Relaxed point defects in Ti3Ni2Si3 (Cmcm)

Each is one defect in a periodic cell, named by the atoms that it adds and removes. Nearby atoms may have rearranged, and its site needn't be the most stable one. Unless it was free, the lattice is the bulk crystal's, which may come from another functional.

One Ti vacancy (Ni20Si30Ti29), relaxed in r2SCAN:
79
Lattice="0 -9.5435 0 -9.2453 4.7717 0 0 0 -12.2714" pbc="T T T"
Si -3.701 1.058 -11.759
Si -1.85 -3.766 -11.744
Si -5.558 -3.715 -11.745
Si -7.41 1.004 -11.738
Si -0.01 -8.504 -11.62
Ni -3.692 -2.666 -11.175
Ni -0.006 -2.671 -11.191
Ni -5.569 2.112 -11.177
Ni -1.857 -7.458 -11.067
Ni -7.411 -2.675 -11.107
Ti -7.38 -5.457 -10.83
Ti -0.02 -5.477 -10.818
Ti -3.701 -5.44 -10.811
Ti -5.554 -0.67 -10.812
Ti -1.878 -0.675 -10.824
Si -5.559 -6.211 -9.189
Si -1.865 -6.234 -9.157
Ni -9.24 -3.866 -9.198
Ti -5.544 -3.455 -9.199
Ti -1.888 -3.465 -9.196
Si -7.404 -1.453 -9.193
Si -3.716 -1.456 -9.196
Si -0.009 -1.535 -9.201
Ti -7.372 1.304 -9.195
Ti -3.751 1.309 -9.226
Ti -3.69 -5.47 -7.57
Ti -0.007 -5.47 -7.557
Ti -7.412 -5.425 -7.573
Ti -5.559 -0.673 -7.575
Ti -1.882 -0.67 -7.572
Ni -7.495 -2.684 -7.277
Ni -3.699 -2.657 -7.195
Ni -0.013 -2.655 -7.191
Ni -5.508 2.094 -7.209
Si -0.215 -8.391 -6.818
Si -5.589 -3.703 -6.666
Si -7.395 1.022 -6.659
Si -3.499 1.178 -6.712
Si -1.852 -3.788 -6.643
Si -1.86 -5.945 -5.668
Si -0.009 -0.954 -5.657
Si -5.578 -5.805 -5.609
Si -7.368 -1.09 -5.616
Si -3.685 -0.974 -5.633
Ni -9.23 -2.145 -5.075
Ni -1.835 -2.109 -5.08
Ni -7.447 2.657 -5.063
Ni -3.738 -6.88 -5.029
Ni -5.488 -2.107 -5.022
Ti -7.41 -4.087 -4.702
Ti -3.697 -4.125 -4.687
Ti -0.007 -4.147 -4.686
Ti -5.55 0.67 -4.704
Ti -1.847 0.676 -4.67
Ti -5.601 -6.086 -3.069
Ti -1.85 -6.104 -3.075
Si -9.24 -3.301 -3.057
Si -5.537 -3.324 -3.073
Si -1.844 -3.322 -3.075
Ti -7.381 -1.329 -3.065
Ti -3.657 -1.302 -3.082
Ti -0.015 -1.3 -3.076
Si -7.416 1.45 -3.069
Si -3.72 1.46 -3.07
Ti -5.561 0.649 -1.45
Ti -7.396 -4.102 -1.435
Ti -3.694 -4.122 -1.447
Ti -0.009 -4.149 -1.443
Ti -1.857 0.671 -1.444
Ni -3.738 -6.886 -1.127
Ni -5.52 -2.119 -1.123
Ni -1.832 -2.131 -1.073
Ni -7.424 2.642 -1.063
Ni -0.002 -6.926 -1.046
Si -1.872 -5.88 -0.499
Si -5.561 -5.809 -0.522
Si -7.386 -1.095 -0.505
Si -3.693 -1.042 -0.527
Si -0.007 -1.008 -0.492

One Ni vacancy (Ni19Si30Ti30), relaxed in r2SCAN:
79
Lattice="0 -9.5435 0 -9.2453 4.7717 0 0 0 -12.2714" pbc="T T T"
Si 0 -8.558 -11.76
Si -5.533 -3.729 -11.739
Si -1.649 -3.6 -11.707
Si -3.712 1.043 -11.739
Si -7.596 1.171 -11.707
Ni -1.84 -7.426 -11.216
Ni -7.406 -2.654 -11.216
Ni -3.642 -2.676 -11.19
Ni -5.603 2.095 -11.19
Ti -7.398 -5.468 -10.83
Ti -3.693 -5.433 -10.83
Ti 0 -5.403 -10.83
Ti -5.552 -0.661 -10.83
Ti -1.847 -0.696 -10.83
Ti 0 -8.237 -9.21
Si -5.538 -6.23 -9.205
Si -1.846 -6.244 -9.214
Ti -5.544 -3.462 -9.206
Ti -1.871 -3.461 -9.181
Si -7.399 -1.472 -9.214
Si -3.707 -1.458 -9.205
Si 0 -1.473 -9.225
Ti -7.374 1.311 -9.181
Ti -3.701 1.31 -9.206
Ti -7.4 -5.432 -7.587
Ti -3.692 -5.435 -7.591
Ti 0 -5.435 -7.583
Ti -5.554 -0.664 -7.591
Ti -1.845 -0.661 -7.587
Ni -1.85 -7.431 -7.231
Ni -7.396 -2.659 -7.231
Ni -3.697 -2.656 -7.222
Ni 0 -2.66 -7.237
Ni -5.548 2.115 -7.222
Si 0 -8.502 -6.66
Si -5.547 -3.733 -6.664
Si -1.849 -3.737 -6.651
Si -7.396 1.034 -6.651
Si -3.698 1.039 -6.664
Si -5.546 -5.811 -5.61
Si -1.847 -5.82 -5.603
Si -7.398 -1.048 -5.603
Si -3.699 -1.039 -5.61
Si 0 -1.043 -5.61
Ni -1.852 -2.115 -5.05
Ni -7.394 2.657 -5.05
Ni -3.698 -6.892 -5.042
Ni 0 -6.898 -5.031
Ni -5.547 -2.12 -5.042
Ti -7.397 -4.111 -4.684
Ti -3.706 -4.114 -4.682
Ti 0 -4.115 -4.672
Ti -5.539 0.657 -4.682
Ti -1.848 0.661 -4.684
Ti -5.521 -6.082 -3.067
Si -5.554 -3.311 -3.055
Si -1.863 -3.3 -3.079
Ti -3.724 -1.311 -3.067
Ti 0 -1.319 -3.055
Si -7.382 1.472 -3.079
Si -3.691 1.46 -3.055
Si 0 -8.087 -3.05
Ti -1.836 -6.074 -3.049
Ti -7.409 -1.302 -3.049
Ti 0 -4.106 -1.49
Ti -7.402 -4.129 -1.447
Ti -3.684 -4.09 -1.431
Ti -1.843 0.642 -1.447
Ti -5.562 0.682 -1.431
Ni -3.659 -6.88 -1.075
Ni 0 -6.884 -1.057
Ni -5.586 -2.108 -1.075
Ni -1.873 -2.105 -1.11
Ni -7.373 2.667 -1.11
Si -5.526 -5.814 -0.528
Si -1.835 -5.746 -0.501
Si 0 -1.162 -0.47
Si -7.41 -0.974 -0.501
Si -3.719 -1.042 -0.528

One Si vacancy (Ni20Si29Ti30), relaxed in r2SCAN:
79
Lattice="0 -9.5435 0 -9.2453 4.7717 0 0 0 -12.2714" pbc="T T T"
Si -1.857 -3.731 -11.755
Si -7.389 1.041 -11.755
Si -5.637 -3.695 -11.744
Si -3.608 1.077 -11.744
Ni 0 -2.585 -11.282
Ni -1.581 -7.566 -11.211
Ni -7.665 -2.795 -11.211
Ni -3.741 -2.681 -11.177
Ni -5.504 2.091 -11.177
Ti -7.314 -5.484 -10.78
Ti -3.708 -5.447 -10.837
Ti 0 -5.415 -10.835
Ti -5.538 -0.675 -10.837
Ti -1.931 -0.712 -10.78
Ti 0 -8.266 -9.294
Si -5.514 -6.272 -9.179
Si -1.828 -6.265 -9.231
Ti -5.585 -3.493 -9.205
Ti -1.855 -3.474 -9.208
Si -7.417 -1.493 -9.231
Si -3.731 -1.501 -9.179
Si 0 -1.496 -9.238
Ti -7.39 1.297 -9.208
Ti -3.661 1.279 -9.205
Ti -7.4 -5.457 -7.592
Ti -3.675 -5.445 -7.592
Ti 0 -5.435 -7.597
Ti -5.571 -0.673 -7.592
Ti -1.845 -0.685 -7.592
Ni -1.835 -7.431 -7.228
Ni -7.41 -2.659 -7.228
Ni -3.711 -2.668 -7.204
Ni 0 -2.653 -7.231
Ni -5.534 2.104 -7.204
Si 0 -8.528 -6.691
Si -5.559 -3.747 -6.67
Si -1.846 -3.727 -6.659
Si -7.4 1.044 -6.659
Si -3.686 1.025 -6.67
Si -5.55 -5.813 -5.603
Si -1.843 -5.813 -5.609
Si -7.403 -1.042 -5.609
Si -3.695 -1.041 -5.603
Si 0 -1.045 -5.589
Ni -3.699 -6.89 -5.068
Ni 0 -6.904 -5.062
Ni -5.546 -2.119 -5.068
Ni -1.846 -2.118 -5.025
Ni -7.4 2.654 -5.025
Ti -7.399 -4.112 -4.677
Ti -3.679 -4.111 -4.681
Ti 0 -4.11 -4.669
Ti -5.566 0.661 -4.681
Ti -1.846 0.66 -4.677
Si 0 -8.065 -3.056
Ti -5.58 -6.063 -3.062
Ti -1.848 -6.078 -3.063
Si -5.523 -3.288 -3.088
Ti -7.397 -1.306 -3.063
Ti -3.665 -1.291 -3.062
Si -3.722 1.484 -3.088
Si -1.837 -3.292 -3.036
Ti 0 -1.273 -2.987
Si -7.408 1.48 -3.036
Ti -7.355 -4.053 -1.473
Ti -1.89 0.718 -1.473
Ti -3.708 -4.105 -1.437
Ti 0 -4.147 -1.441
Ti -5.537 0.667 -1.437
Ni -3.736 -6.866 -1.112
Ni -5.51 -2.094 -1.112
Ni 0 -6.993 -1.001
Ni -1.725 -2.052 -1.046
Ni -7.52 2.72 -1.046
Si -1.843 -5.865 -0.506
Si -5.584 -5.813 -0.522
Si -7.403 -1.094 -0.506
Si -3.662 -1.041 -0.522
Si 0 -0.684 -0.342
